Relaxed structures from a DFT study of SiH2(NMe2)2 adsorbed on amorphous Al2O3 with 7.2 OH per nm²

They can include metastable forms and reference structures, such as a clean host or a free molecule. Learned potentials proposed many of the starting structures, and made any amorphous part.

A slab (Al36C4H28N2O61Si), relaxed in r2SCAN+rVV10 with the first 52 atoms held:
132
Lattice="10.3634 0 0 -0.0736 10.699 0 0 0 33" pbc="T T F"
H 0.559 4.656 5
H 9.607 0.713 5.199
H 5.632 10.403 5.731
O 0.467 5.129 5.829
O 9.748 10.666 5.761
H 9.216 6.821 6.071
O 5.081 10.394 6.52
H 5.85 3.325 6.611
H 1.074 0.032 6.696
O 8.667 6.339 6.703
O 9.895 2.857 6.856
O 7.309 9.059 6.923
O 7.394 1.112 7.008
O 5.21 2.731 7.013
O 2.407 3.369 7.13
Al 9.449 4.684 7.081
Al 1.776 5.05 7.104
O 2.843 6.349 7.106
Al 8.641 10.293 7.097
O 1.708 0.529 7.281
Al 1.059 2.227 7.485
Al 5.694 1.061 7.626
O 7.882 4.029 7.639
O 9.609 8.793 7.656
Al 5.698 9.097 7.78
Al 8.473 2.212 7.85
Al 8.071 7.673 7.858
O 3.776 9.044 8.201
Al 3.864 3.176 8.336
O 0.419 4.942 8.326
O 9.387 0.712 8.424
Al 3.141 7.388 8.432
O 4.031 1.361 8.509
O 6.329 7.542 8.528
Al 2.936 10.63 8.5
O 5.972 10.427 8.972
Al 6.879 4.149 9.114
O 0.801 2.328 9.245
O 5.134 4.168 9.174
Al 10.305 8.272 9.16
O 1.593 7.613 9.329
O 9.011 7.104 9.36
O 7.605 2.534 9.503
O 2.728 4.054 9.619
Al 0.226 0.58 9.739
O 4.096 6.629 9.674
Al 0.954 4.024 9.782
O 1.936 10.629 9.955
O 7.274 5.504 10.122
Al 5.875 6.843 10.183
O 9.971 9.604 10.252
Al 4.009 4.947 10.604
Al 5.901 10.125 10.646
Al 8.887 5.94 10.716
O 10.036 4.537 10.947
Al 8.036 1.825 11.086
Al 1.992 7.265 11.077
O 9.755 1.327 11.213
O 6.373 8.445 11.202
O 4.398 10.538 11.503
O 6.892 0.576 11.581
O 2.472 5.643 11.559
O 5.238 5.966 11.614
O 0.271 7.425 11.654
Al 2.561 10.395 11.682
O 4.532 3.554 11.756
Al 10.101 9.124 11.899
O 2.75 8.532 12.05
O 7.697 3.136 12.206
O 2.315 1.433 12.331
O 8.596 5.951 12.524
O 0.895 10.222 12.523
Al 0.417 1.203 12.706
Al 3.507 2.593 12.834
Al 6.04 3.341 12.761
Al 9.55 4.363 12.814
Al 7.066 8.459 12.884
Al 5.356 0.229 13.042
O 8.812 8.647 12.967
Al 2.244 5.341 13.297
Al 5.137 6.129 13.312
O 0.25 2.915 13.359
Al 9.943 7.001 13.419
O 5.097 1.912 13.502
O 0.524 5.476 13.522
H 1.178 3.267 13.653
O 2.625 3.734 13.802
O 6.621 9.969 13.784
O 9.446 0.887 13.927
O 6.006 4.688 13.915
O 3.487 6.553 13.851
O 6.466 7.141 13.866
Al 2.855 8.319 13.914
O 3.888 9.984 13.911
O 0.996 8.023 14.141
O 8.626 4.138 14.42
Al 7.564 5.629 14.464
Al 8.072 10.619 14.608
Al 9.194 2.493 14.848
O 8.935 6.808 14.95
H 3.896 10.069 14.878
H 0.805 8.368 15.02
O 7.654 1.518 15.349
H 8.705 7.683 15.327
H 6.841 1.834 15.749
O 3.054 8.56 15.683
O 8.541 9.434 15.802
H 4.299 5.193 15.958
H 5.803 3.17 16.162
H 2.912 7.798 16.244
O 10.115 2.464 16.31
H 5.647 7.332 16.293
H 0.511 3.04 16.392
N 6.866 5.582 16.425
H 9.09 9.762 16.518
Si 5.418 4.513 16.627
H 7.301 7.632 16.819
C 6.464 6.94 16.899
H 8.233 4.067 17.067
H 8.845 5.715 17.153
C 7.963 5.095 17.31
H 6.152 6.892 17.948
H 3.568 5.885 18.214
N 4.963 4.322 18.261
H 7.656 5.155 18.358
H 6.211 2.664 18.58
C 4.017 5.193 18.928
C 5.542 3.323 19.137
H 3.21 4.61 19.388
H 4.758 2.705 19.593
H 4.493 5.786 19.72
H 6.123 3.778 19.95

A slab (Al36C4H28N2O61Si), relaxed in r2SCAN+rVV10 with the first 52 atoms held:
132
Lattice="10.3634 0 0 -0.0736 10.699 0 0 0 33" pbc="T T F"
H 0.559 4.656 5
H 9.607 0.713 5.199
H 5.632 10.403 5.731
O 0.467 5.129 5.829
O 9.748 10.666 5.761
H 9.216 6.821 6.071
O 5.081 10.394 6.52
H 5.85 3.325 6.611
H 1.074 0.032 6.696
O 8.667 6.339 6.703
O 9.895 2.857 6.856
O 7.309 9.059 6.923
O 7.394 1.112 7.008
O 5.21 2.731 7.013
O 2.407 3.369 7.13
Al 9.449 4.684 7.081
Al 1.776 5.05 7.104
O 2.843 6.349 7.106
Al 8.641 10.293 7.097
O 1.708 0.529 7.281
Al 1.059 2.227 7.485
Al 5.694 1.061 7.626
O 7.882 4.029 7.639
O 9.609 8.793 7.656
Al 5.698 9.097 7.78
Al 8.473 2.212 7.85
Al 8.071 7.673 7.858
O 3.776 9.044 8.201
Al 3.864 3.176 8.336
O 0.419 4.942 8.326
O 9.387 0.712 8.424
Al 3.141 7.388 8.432
O 4.031 1.361 8.509
O 6.329 7.542 8.528
Al 2.936 10.63 8.5
O 5.972 10.427 8.972
Al 6.879 4.149 9.114
O 0.801 2.328 9.245
O 5.134 4.168 9.174
Al 10.305 8.272 9.16
O 1.593 7.613 9.329
O 9.011 7.104 9.36
O 7.605 2.534 9.503
O 2.728 4.054 9.619
Al 0.226 0.58 9.739
O 4.096 6.629 9.674
Al 0.954 4.024 9.782
O 1.936 10.629 9.955
O 7.274 5.504 10.122
Al 5.875 6.843 10.183
O 9.971 9.604 10.252
Al 4.009 4.947 10.604
Al 5.901 10.125 10.646
Al 8.887 5.94 10.716
O 10.036 4.537 10.947
Al 8.035 1.825 11.086
Al 1.992 7.265 11.077
O 9.755 1.327 11.213
O 6.373 8.446 11.203
O 4.397 10.538 11.503
O 6.891 0.576 11.581
O 2.471 5.643 11.559
O 5.238 5.966 11.614
O 0.271 7.425 11.653
Al 2.56 10.395 11.682
O 4.532 3.554 11.757
Al 10.101 9.124 11.899
O 2.749 8.532 12.05
O 7.697 3.136 12.206
O 2.314 1.434 12.33
O 8.596 5.952 12.523
O 0.895 10.223 12.524
Al 0.416 1.204 12.706
Al 3.506 2.593 12.834
Al 6.039 3.341 12.761
Al 9.55 4.364 12.814
Al 7.066 8.46 12.884
Al 5.356 0.229 13.042
O 8.812 8.646 12.967
Al 2.244 5.341 13.297
Al 5.136 6.129 13.312
O 0.249 2.916 13.36
Al 9.942 7.002 13.419
O 5.096 1.913 13.502
O 0.524 5.476 13.522
H 1.178 3.267 13.653
O 2.625 3.734 13.801
O 6.621 9.969 13.785
O 9.443 0.888 13.927
O 6.006 4.688 13.916
O 3.486 6.554 13.85
O 6.465 7.141 13.867
Al 2.854 8.319 13.914
O 3.886 9.984 13.91
O 0.995 8.023 14.14
O 8.625 4.14 14.42
Al 7.563 5.63 14.464
Al 8.07 10.622 14.609
Al 9.193 2.494 14.848
H 3.894 10.071 14.878
O 8.934 6.808 14.95
H 0.804 8.37 15.019
O 7.651 1.522 15.348
H 8.704 7.683 15.327
O 3.053 8.56 15.683
H 6.843 1.836 15.758
O 8.541 9.437 15.803
H 4.296 5.206 15.938
H 5.793 3.179 16.186
H 2.909 7.799 16.244
O 10.113 2.463 16.31
H 5.652 7.345 16.295
H 0.507 3.041 16.396
N 6.861 5.588 16.427
H 9.093 9.765 16.516
Si 5.405 4.53 16.628
H 7.309 7.636 16.82
C 6.468 6.948 16.9
H 8.218 4.065 17.068
H 8.84 5.708 17.157
C 7.954 5.094 17.312
H 6.156 6.903 17.949
H 3.536 5.932 18.159
N 4.927 4.368 18.259
H 7.646 5.154 18.36
H 6.166 2.715 18.628
C 3.97 5.252 18.893
C 5.489 3.384 19.162
H 3.153 4.678 19.348
H 4.696 2.775 19.614
H 4.432 5.858 19.684
H 6.055 3.853 19.977

A slab (Al36C4H28N2O61Si), relaxed in r2SCAN+rVV10 with the first 52 atoms held:
132
Lattice="10.3634 0 0 -0.0736 10.699 0 0 0 33" pbc="T T F"
H 0.559 4.656 5
H 9.607 0.713 5.199
H 5.632 10.403 5.731
O 0.467 5.129 5.829
O 9.748 10.666 5.761
H 9.216 6.821 6.071
O 5.081 10.394 6.52
H 5.85 3.325 6.611
H 1.074 0.032 6.696
O 8.667 6.339 6.703
O 9.895 2.857 6.856
O 7.309 9.059 6.923
O 7.394 1.112 7.008
O 5.21 2.731 7.013
O 2.407 3.369 7.13
Al 9.449 4.684 7.081
Al 1.776 5.05 7.104
O 2.843 6.349 7.106
Al 8.641 10.293 7.097
O 1.708 0.529 7.281
Al 1.059 2.227 7.485
Al 5.694 1.061 7.626
O 7.882 4.029 7.639
O 9.609 8.793 7.656
Al 5.698 9.097 7.78
Al 8.473 2.212 7.85
Al 8.071 7.673 7.858
O 3.776 9.044 8.201
Al 3.864 3.176 8.336
O 0.419 4.942 8.326
O 9.387 0.712 8.424
Al 3.141 7.388 8.432
O 4.031 1.361 8.509
O 6.329 7.542 8.528
Al 2.936 10.63 8.5
O 5.972 10.427 8.972
Al 6.879 4.149 9.114
O 0.801 2.328 9.245
O 5.134 4.168 9.174
Al 10.305 8.272 9.16
O 1.593 7.613 9.329
O 9.011 7.104 9.36
O 7.605 2.534 9.503
O 2.728 4.054 9.619
Al 0.226 0.58 9.739
O 4.096 6.629 9.674
Al 0.954 4.024 9.782
O 1.936 10.629 9.955
O 7.274 5.504 10.122
Al 5.875 6.843 10.183
O 9.971 9.604 10.252
Al 4.009 4.947 10.604
Al 5.902 10.125 10.643
Al 8.887 5.939 10.717
O 10.041 4.538 10.95
Al 8.036 1.825 11.084
Al 1.995 7.264 11.078
O 9.757 1.327 11.215
O 6.371 8.443 11.194
O 4.395 10.541 11.494
O 6.891 0.578 11.574
O 2.476 5.644 11.568
O 5.237 5.965 11.616
O 0.273 7.426 11.654
Al 2.56 10.395 11.684
O 4.53 3.55 11.756
Al 10.101 9.125 11.898
O 2.753 8.529 12.052
O 7.696 3.134 12.204
O 2.318 1.433 12.336
O 8.604 5.95 12.525
O 0.896 10.222 12.523
Al 0.416 1.202 12.711
Al 3.508 2.595 12.841
Al 6.04 3.356 12.753
Al 9.567 4.365 12.817
Al 7.063 8.457 12.873
Al 5.344 0.23 13.033
O 8.808 8.651 12.959
Al 2.251 5.345 13.308
Al 5.142 6.128 13.318
O 0.254 2.91 13.368
Al 9.948 7.005 13.416
O 5.107 1.917 13.513
O 0.529 5.479 13.529
H 1.183 3.262 13.663
O 2.626 3.734 13.808
O 6.602 9.964 13.76
O 9.439 0.878 13.93
O 6.016 4.692 13.914
O 3.494 6.553 13.872
O 6.475 7.14 13.859
Al 2.854 8.322 13.919
O 3.872 9.999 13.901
O 0.995 8.025 14.139
O 8.634 4.136 14.411
Al 7.569 5.623 14.453
Al 8.046 10.619 14.587
Al 9.158 2.482 14.84
O 8.929 6.835 14.943
H 3.87 10.087 14.87
H 0.81 8.364 15.022
O 7.581 1.523 15.305
H 8.672 7.72 15.293
H 6.683 1.85 15.383
O 3.035 8.597 15.68
O 8.458 9.415 15.777
H 5.641 4.028 16.179
H 5.136 6.453 16.226
O 10.024 2.404 16.333
H 2.902 7.86 16.276
H 0.444 2.942 16.45
N 7.057 5.576 16.453
H 6.447 7.617 16.459
H 8.943 9.694 16.555
H 7.226 3.49 16.792
C 6.467 4.272 16.849
H 9.653 5.053 16.841
C 6.067 6.644 16.765
Si 8.571 5.824 17.46
H 8.724 7.287 17.587
H 5.843 6.658 17.837
H 6.101 4.316 17.879
H 9.145 3.327 18.555
N 8.38 5.223 19.048
C 8.644 3.834 19.382
H 7.716 3.287 19.603
H 7.601 7.004 19.831
C 7.71 5.953 20.103
H 9.283 3.77 20.271
H 6.71 5.55 20.317
H 8.289 5.902 21.034

A slab (Al36C4H28N2O61Si), relaxed in r2SCAN+rVV10 with the first 52 atoms held:
132
Lattice="10.3634 0 0 -0.0736 10.699 0 0 0 33" pbc="T T F"
H 0.559 4.656 5
H 9.607 0.713 5.199
H 5.632 10.403 5.731
O 0.467 5.129 5.829
O 9.748 10.666 5.761
H 9.216 6.821 6.071
O 5.081 10.394 6.52
H 5.85 3.325 6.611
H 1.074 0.032 6.696
O 8.667 6.339 6.703
O 9.895 2.857 6.856
O 7.309 9.059 6.923
O 7.394 1.112 7.008
O 5.21 2.731 7.013
O 2.407 3.369 7.13
Al 9.449 4.684 7.081
Al 1.776 5.05 7.104
O 2.843 6.349 7.106
Al 8.641 10.293 7.097
O 1.708 0.529 7.281
Al 1.059 2.227 7.485
Al 5.694 1.061 7.626
O 7.882 4.029 7.639
O 9.609 8.793 7.656
Al 5.698 9.097 7.78
Al 8.473 2.212 7.85
Al 8.071 7.673 7.858
O 3.776 9.044 8.201
Al 3.864 3.176 8.336
O 0.419 4.942 8.326
O 9.387 0.712 8.424
Al 3.141 7.388 8.432
O 4.031 1.361 8.509
O 6.329 7.542 8.528
Al 2.936 10.63 8.5
O 5.972 10.427 8.972
Al 6.879 4.149 9.114
O 0.801 2.328 9.245
O 5.134 4.168 9.174
Al 10.305 8.272 9.16
O 1.593 7.613 9.329
O 9.011 7.104 9.36
O 7.605 2.534 9.503
O 2.728 4.054 9.619
Al 0.226 0.58 9.739
O 4.096 6.629 9.674
Al 0.954 4.024 9.782
O 1.936 10.629 9.955
O 7.274 5.504 10.122
Al 5.875 6.843 10.183
O 9.971 9.604 10.252
Al 4.009 4.947 10.604
Al 5.9 10.128 10.647
Al 8.889 5.938 10.717
O 10.036 4.532 10.947
Al 8.037 1.826 11.087
Al 1.989 7.26 11.077
O 9.756 1.332 11.198
O 6.374 8.45 11.204
O 4.396 10.533 11.508
O 6.886 0.582 11.582
O 2.473 5.642 11.566
O 5.232 5.974 11.612
O 0.264 7.417 11.646
Al 2.559 10.392 11.684
O 4.536 3.557 11.758
Al 10.099 9.117 11.899
O 2.742 8.526 12.057
O 7.717 3.137 12.219
O 2.312 1.432 12.326
O 8.593 5.938 12.524
O 0.888 10.223 12.528
Al 0.406 1.205 12.687
Al 3.509 2.591 12.828
Al 6.047 3.337 12.767
Al 9.535 4.351 12.818
Al 7.063 8.46 12.887
Al 5.355 0.227 13.049
O 8.81 8.637 12.965
Al 2.241 5.336 13.303
Al 5.142 6.125 13.31
O 0.249 2.908 13.361
Al 9.929 6.991 13.413
O 5.093 1.911 13.497
O 0.519 5.47 13.522
H 1.184 3.264 13.644
O 2.616 3.723 13.802
O 6.625 9.973 13.794
O 9.386 0.9 13.863
O 6.03 4.694 13.892
O 3.489 6.54 13.873
O 6.458 7.147 13.87
Al 2.849 8.31 13.922
O 3.893 9.971 13.915
O 0.981 8.017 14.135
O 8.641 4.128 14.462
Al 7.549 5.615 14.487
Al 8.072 10.623 14.617
Al 9.222 2.474 14.847
O 8.916 6.798 14.942
H 3.896 10.059 14.882
H 0.767 8.431 14.979
H 8.701 7.662 15.344
O 7.677 1.519 15.41
O 3.022 8.579 15.688
O 8.575 9.45 15.811
H 4.833 5.07 16.113
H 7.175 1.665 16.211
O 10.234 2.327 16.244
H 0.808 2.509 16.195
H 5.588 7.326 16.203
H 5.94 3.716 16.266
H 2.829 7.849 16.276
H 0.662 6.408 16.392
H 0.245 4.699 16.505
N 6.852 5.629 16.463
H 9.136 9.801 16.507
C 5.701 4.703 16.658
H 7.208 7.712 16.785
C 6.393 6.993 16.86
C 0.395 5.605 17.088
H 8.332 3.667 17.369
H 5.439 4.633 17.721
Si 8.099 5.087 17.682
H 1.229 5.446 17.785
N 9.553 5.935 17.829
H 6.022 6.978 17.891
H 9.814 8.03 17.886
C 9.659 7.178 18.563
H 7.353 5.281 18.954
H 8.755 7.367 19.145
H 0.147 7.145 19.253

A slab (Al36C4H28N2O61Si), relaxed in r2SCAN+rVV10 with the first 52 atoms held:
132
Lattice="10.3634 0 0 -0.0736 10.699 0 0 0 33" pbc="T T F"
H 0.559 4.656 5
H 9.607 0.713 5.199
H 5.632 10.403 5.731
O 0.467 5.129 5.829
O 9.748 10.666 5.761
H 9.216 6.821 6.071
O 5.081 10.394 6.52
H 5.85 3.325 6.611
H 1.074 0.032 6.696
O 8.667 6.339 6.703
O 9.895 2.857 6.856
O 7.309 9.059 6.923
O 7.394 1.112 7.008
O 5.21 2.731 7.013
O 2.407 3.369 7.13
Al 9.449 4.684 7.081
Al 1.776 5.05 7.104
O 2.843 6.349 7.106
Al 8.641 10.293 7.097
O 1.708 0.529 7.281
Al 1.059 2.227 7.485
Al 5.694 1.061 7.626
O 7.882 4.029 7.639
O 9.609 8.793 7.656
Al 5.698 9.097 7.78
Al 8.473 2.212 7.85
Al 8.071 7.673 7.858
O 3.776 9.044 8.201
Al 3.864 3.176 8.336
O 0.419 4.942 8.326
O 9.387 0.712 8.424
Al 3.141 7.388 8.432
O 4.031 1.361 8.509
O 6.329 7.542 8.528
Al 2.936 10.63 8.5
O 5.972 10.427 8.972
Al 6.879 4.149 9.114
O 0.801 2.328 9.245
O 5.134 4.168 9.174
Al 10.305 8.272 9.16
O 1.593 7.613 9.329
O 9.011 7.104 9.36
O 7.605 2.534 9.503
O 2.728 4.054 9.619
Al 0.226 0.58 9.739
O 4.096 6.629 9.674
Al 0.954 4.024 9.782
O 1.936 10.629 9.955
O 7.274 5.504 10.122
Al 5.875 6.843 10.183
O 9.971 9.604 10.252
Al 4.009 4.947 10.604
Al 5.889 10.116 10.637
Al 8.894 5.932 10.702
O 10.056 4.545 10.954
Al 8.014 1.818 11.088
Al 1.986 7.265 11.082
O 9.74 1.327 11.211
O 6.374 8.447 11.191
O 4.388 10.532 11.483
O 6.884 0.554 11.578
O 2.479 5.651 11.574
O 5.233 5.975 11.624
O 0.264 7.416 11.659
Al 2.552 10.399 11.691
O 4.516 3.57 11.759
Al 10.095 9.121 11.898
O 2.727 8.534 12.062
O 7.636 3.131 12.173
O 2.308 1.428 12.323
O 8.609 5.92 12.514
O 0.873 10.228 12.54
Al 0.385 1.207 12.719
Al 3.495 2.59 12.82
Al 6.015 3.341 12.772
Al 9.668 4.348 12.816
Al 7.062 8.501 12.873
Al 5.354 0.24 13.018
O 8.812 8.607 12.955
O 0.313 2.915 13.337
Al 2.265 5.357 13.317
Al 5.122 6.144 13.329
O 5.081 1.915 13.475
O 0.545 5.508 13.536
Al 9.951 7.031 13.455
H 1.246 3.25 13.645
O 2.645 3.744 13.8
O 6.486 7.144 13.811
O 6.606 9.983 13.782
O 9.385 0.934 13.93
O 6.039 4.715 13.917
O 3.486 6.58 13.89
Al 2.839 8.346 13.931
O 3.87 9.995 13.873
Al 7.637 5.624 14.095
O 0.974 8.04 14.172
O 8.643 4.129 14.347
Al 8.013 10.677 14.653
H 3.842 10.149 14.832
Al 9.091 2.5 14.911
O 8.849 6.737 14.943
H 0.795 8.415 15.042
H 8.562 7.584 15.341
O 7.546 1.558 15.353
H 3.511 1.345 15.546
O 2.989 8.661 15.694
O 8.479 9.436 15.786
H 6.738 1.732 15.909
H 4.117 3.692 16.253
H 2.935 7.914 16.29
O 10.018 2.453 16.357
H 0.578 2.71 16.412
H 9.018 9.705 16.532
Si 3.896 2.28 16.624
H 4.905 10.372 16.841
N 5.473 1.709 17.151
H 2.199 0.196 17.314
C 5.555 0.295 17.531
H 6.521 10.653 17.504
N 2.576 2.227 17.717
H 6.112 3.602 17.808
C 1.967 0.951 18.07
H 0.879 1.058 18.121
H 7.258 2.29 18.112
C 6.196 2.555 18.104
H 2.736 4.221 18.342
H 5.167 0.12 18.544
C 2.279 3.284 18.666
H 1.196 3.438 18.733
H 2.329 0.583 19.041
H 5.81 2.45 19.127
H 2.648 3.052 19.675

A slab (Al36C4H28N2O61Si), relaxed in r2SCAN+rVV10 with the first 52 atoms held:
132
Lattice="10.3634 0 0 -0.0736 10.699 0 0 0 33" pbc="T T F"
H 0.559 4.656 5
H 9.607 0.713 5.199
H 5.632 10.403 5.731
O 0.467 5.129 5.829
O 9.748 10.666 5.761
H 9.216 6.821 6.071
O 5.081 10.394 6.52
H 5.85 3.325 6.611
H 1.074 0.032 6.696
O 8.667 6.339 6.703
O 9.895 2.857 6.856
O 7.309 9.059 6.923
O 7.394 1.112 7.008
O 5.21 2.731 7.013
O 2.407 3.369 7.13
Al 9.449 4.684 7.081
Al 1.776 5.05 7.104
O 2.843 6.349 7.106
Al 8.641 10.293 7.097
O 1.708 0.529 7.281
Al 1.059 2.227 7.485
Al 5.694 1.061 7.626
O 7.882 4.029 7.639
O 9.609 8.793 7.656
Al 5.698 9.097 7.78
Al 8.473 2.212 7.85
Al 8.071 7.673 7.858
O 3.776 9.044 8.201
Al 3.864 3.176 8.336
O 0.419 4.942 8.326
O 9.387 0.712 8.424
Al 3.141 7.388 8.432
O 4.031 1.361 8.509
O 6.329 7.542 8.528
Al 2.936 10.63 8.5
O 5.972 10.427 8.972
Al 6.879 4.149 9.114
O 0.801 2.328 9.245
O 5.134 4.168 9.174
Al 10.305 8.272 9.16
O 1.593 7.613 9.329
O 9.011 7.104 9.36
O 7.605 2.534 9.503
O 2.728 4.054 9.619
Al 0.226 0.58 9.739
O 4.096 6.629 9.674
Al 0.954 4.024 9.782
O 1.936 10.629 9.955
O 7.274 5.504 10.122
Al 5.875 6.843 10.183
O 9.971 9.604 10.252
Al 4.009 4.947 10.604
Al 8.882 5.934 10.694
Al 5.95 10.14 10.663
O 10.066 4.564 10.968
Al 8.068 1.784 11.06
Al 1.966 7.26 11.071
O 9.816 1.378 11.211
O 6.333 8.411 11.179
O 7.239 0.334 11.454
O 4.447 10.579 11.529
O 2.459 5.644 11.571
O 5.231 5.947 11.611
O 0.262 7.464 11.71
Al 2.569 10.384 11.729
O 4.5 3.556 11.789
Al 10.047 9.167 11.898
O 2.739 8.509 12.016
O 7.579 3.022 12.197
O 2.282 1.443 12.321
O 8.623 5.954 12.503
O 0.868 10.217 12.551
Al 0.414 1.212 12.714
Al 3.46 2.597 12.833
Al 5.985 3.276 12.808
Al 9.714 4.407 12.82
Al 7.021 8.534 12.834
O 8.778 8.668 12.991
Al 5.04 0.119 13.239
Al 2.271 5.363 13.312
Al 5.13 6.128 13.305
O 0.291 2.928 13.375
O 4.995 1.871 13.544
Al 9.964 7.086 13.473
O 0.559 5.552 13.567
H 1.224 3.259 13.707
O 2.62 3.752 13.831
O 6.479 7.15 13.785
O 6.471 9.99 13.76
O 9.408 0.916 13.95
O 6.041 4.703 13.914
O 3.497 6.579 13.872
Al 2.835 8.38 13.875
O 3.554 10.013 13.894
Al 7.633 5.65 14.06
O 8.648 4.173 14.307
O 1.018 8.068 14.263
Al 7.949 10.677 14.548
Al 9.102 2.528 14.807
O 8.84 6.772 14.94
O 7.5 1.611 15.197
H 0.885 8.18 15.217
H 8.515 7.619 15.312
H 3.298 10.468 15.422
H 1.146 0.385 15.8
H 6.78 1.869 15.77
O 3.206 8.257 15.768
O 8.295 9.482 15.769
H 2.19 1.82 15.869
H 3.344 7.317 15.929
O 9.963 2.565 16.303
N 3.125 0.001 16.421
C 1.936 0.881 16.364
H 4.45 1.633 16.476
H 8.91 9.707 16.47
H 10.198 3.429 16.64
H 5.289 7.755 16.642
H 5.164 0.057 16.947
C 4.283 0.697 17.016
H 1.273 8.627 17.034
Si 2.691 9.085 17.346
H 1.573 1.092 17.368
C 5.072 7.497 17.677
H 4.909 6.41 17.75
H 4.079 0.91 18.066
N 3.951 8.263 18.206
H 5.973 7.721 18.257
H 2.277 9.907 18.553
C 3.945 8.208 19.659
H 3.854 7.173 20.014
H 4.876 8.616 20.072
H 3.11 8.779 20.06
